Relaxed surfaces of HfTi3N (C2/m)

Miller indices refer to the conventional cell with roughly a = 11.1 Å, b = 3.0 Å, c = 10.5 Å, beta = 118.4°. A slab's termination, or an adsorbate's site, needn't be the most stable one. Unless it was free, the lattice is the bulk crystal's, which may come from another functional.

A (10-1) slab (6 Hf, 6 N and 18 Ti atoms), relaxed in r2SCAN:
30
Lattice="3.0818 0 0 0 10.9085 0 0 0 27.067" pbc="T T F"
Hf 0 9.134 7.558
Ti 1.541 3.705 7.71
Ti 1.541 0.73 8.077
Ti 0 6.191 8.064
N 0 4.289 8.9
N 1.541 9.742 8.939
Ti 0 2.373 9.737
Ti 1.541 7.848 9.804
Ti 0 10.374 10.198
Hf 1.541 4.95 10.354
Hf 1.541 1.253 12.117
Ti 0 6.759 12.238
Ti 1.541 9.274 12.632
Ti 0 3.823 12.714
N 1.541 7.386 13.504
N 0 1.924 13.564
Ti 0 0.036 14.435
Ti 1.541 5.486 14.353
Ti 1.541 2.55 14.829
Hf 0 8.056 14.95
Hf 0 4.359 16.713
Ti 1.541 9.844 16.87
Ti 0 1.462 17.263
Ti 1.541 6.936 17.33
N 0 10.476 18.128
N 1.541 5.021 18.167
Ti 1.541 3.118 19.003
Ti 0 8.579 18.99
Ti 0 5.604 19.357
Hf 1.541 0.175 19.51

A (001) slab (4 Hf, 4 N and 12 Ti atoms), relaxed in r2SCAN with the first 10 atoms held:
20
Lattice="3.0818 0 0 -1.5409 5.5625 0 0 0 31.3023" pbc="T T F"
Ti 1.541 0.947 12.059
Ti 1.541 4.092 12.448
Ti 0 2.354 14.313
N 1.541 3.755 14.503
Hf 0 5.331 14.749
Ti 1.541 3.406 16.553
Ti 0 1.111 17.007
Hf 0 4.748 18.812
N 0 0.762 19.057
Ti 1.541 2.163 19.248
Ti 0 3.876 7.623
Ti 1.541 1.587 7.99
Hf 1.541 5.253 9.767
N 1.541 1.288 10.014
Ti 0 2.688 10.197
Ti 0 0.408 21.114
Ti 0 3.57 21.469
Ti 1.541 1.859 23.217
N 0 3.213 23.635
Hf 1.541 4.711 23.751

A (31-2) slab (10 Hf, 10 N and 30 Ti atoms), relaxed in r2SCAN:
50
Lattice="7.2326 0 0 0.5827 9.1799 0 0 0 24.8221" pbc="T T F"
Hf 2.749 7.515 7.602
Ti 4.224 0.673 7.743
N 3.949 2.729 7.687
Ti 5.955 2.943 7.698
Ti 0.786 5.205 7.73
N 0.565 7.24 7.667
Ti 6.919 0.083 7.87
Hf 1.807 2.441 7.896
Ti 3.646 4.749 8.058
Ti 5.734 7.02 8.069
Ti 2.286 0.238 9.858
Ti 4.039 2.556 9.899
Ti 6.112 4.815 9.906
Hf 0.835 7.173 9.957
N 1.968 2.299 10.068
N 5.849 6.888 10.085
Hf 7.019 2.005 10.213
Ti 1.706 4.355 10.225
Ti 5.609 8.948 10.189
Ti 3.773 6.66 10.294
Ti 2.062 2.141 12.152
Ti 4.127 4.421 12.277
Hf 6.059 6.757 12.26
N 7.245 1.911 12.428
N 3.863 6.485 12.394
Ti 0.867 9.022 12.36
Ti 6.982 3.974 12.545
Ti 3.591 8.553 12.462
Hf 5.05 1.639 12.562
Ti 1.814 6.255 12.67
Ti 7.336 1.735 14.528
Ti 2.17 4.04 14.597
Hf 4.089 6.39 14.609
Ti 6.083 8.627 14.633
N 5.26 1.508 14.737
N 1.908 6.096 14.754
Hf 3.041 1.222 14.865
Ti 4.997 3.58 14.916
Ti 7.069 5.84 14.923
Ti 1.59 8.157 14.964
Ti 5.375 1.375 16.753
Ti 7.463 3.646 16.764
Hf 2.069 5.955 16.926
Ti 4.19 8.313 16.952
Ti 3.09 3.19 17.092
Ti 5.154 5.453 17.124
N 7.16 5.666 17.135
Ti 6.885 7.722 17.079
Hf 1.127 0.88 17.221
N 3.31 1.156 17.155

A (20-3) slab (8 Hf, 8 N and 24 Ti atoms), relaxed in r2SCAN with the first 17 atoms held:
40
Lattice="3.0818 0 0 -1.5409 14.7525 0 0 0 29.4612" pbc="T T F"
N 0 14.37 12.075
Ti 1.541 10.694 12.314
Ti 0 8.177 12.719
Ti 0 0.607 13.085
Ti 0 12.842 13.491
N 1.541 9.167 13.73
Ti 0 5.543 14.084
Hf 1.541 2.915 14.327
Hf 0 10.26 14.891
Ti 1.541 7.633 15.134
N 0 4.009 15.489
Ti 1.541 0.334 15.727
Ti 1.541 12.569 16.133
Ti 1.541 4.998 16.499
Ti 0 2.481 16.904
N 0 13.559 17.143
Ti 1.541 9.935 17.498
Hf 0 8.916 7.651
N 1.541 10.017 8.586
Ti 0 6.223 8.937
Ti 1.541 3.805 9.376
Ti 0 10.778 9.778
Ti 1.541 8.373 10.085
N 0 4.733 10.345
Ti 1.541 1.137 10.669
Hf 1.541 13.296 10.98
Hf 1.541 5.831 11.505
Ti 0 3.191 11.723
Hf 0 7.318 17.745
Hf 1.541 14.658 18.293
Ti 0 12.052 18.596
N 1.541 8.402 18.927
Ti 0 4.741 19.146
Ti 1.541 2.199 19.494
Ti 0 9.363 19.845
Ti 1.541 6.845 20.303
N 0 3.169 20.511
Ti 0 14.308 20.792
Hf 1.541 4.147 21.664
Ti 0 1.62 21.873
